Relaxed structures from a DFT study of the gas-phase abstraction Ru(dmbd)(CO)3 + NH2 → Ru(CH3C(CH2)C(CH2)CH2)(CO)3 + NH3; dmbd: 2,3-dimethylbutadiene

They can include metastable forms and fragments. Learned potentials proposed many of the starting structures.

The reactants' complex (9 C, 12 H, 1 N, 3 O and 1 Ru atoms, doublet), relaxed in ωB97X-D3(BJ):
26
pbc="F F F"
Ru 1.12 0.467 -0.444
C 0.17 2.027 0.725
H 0.811 2.307 1.565
H -0.297 2.884 0.23
C -0.636 0.829 0.807
C -2.075 0.809 0.355
H -2.339 -0.123 -0.161
H -2.737 0.926 1.229
H -2.273 1.652 -0.323
C 0.037 -0.341 1.276
C 1.435 -0.171 1.605
H 1.989 -1.089 1.821
H 1.747 0.68 2.217
C -0.638 -1.687 1.354
H -1.191 -1.766 2.306
H -1.342 -1.852 0.528
H 0.112 -2.491 1.341
C 0.286 1.041 -2.073
O -0.244 1.394 -3.025
C 1.6 -1.248 -1.158
O 1.87 -2.288 -1.554
C 2.81 1.37 -0.611
O 3.806 1.926 -0.647
N -1.573 -1.743 -2.098
H -0.846 -2.418 -2.369
H -1.602 -1.093 -2.894
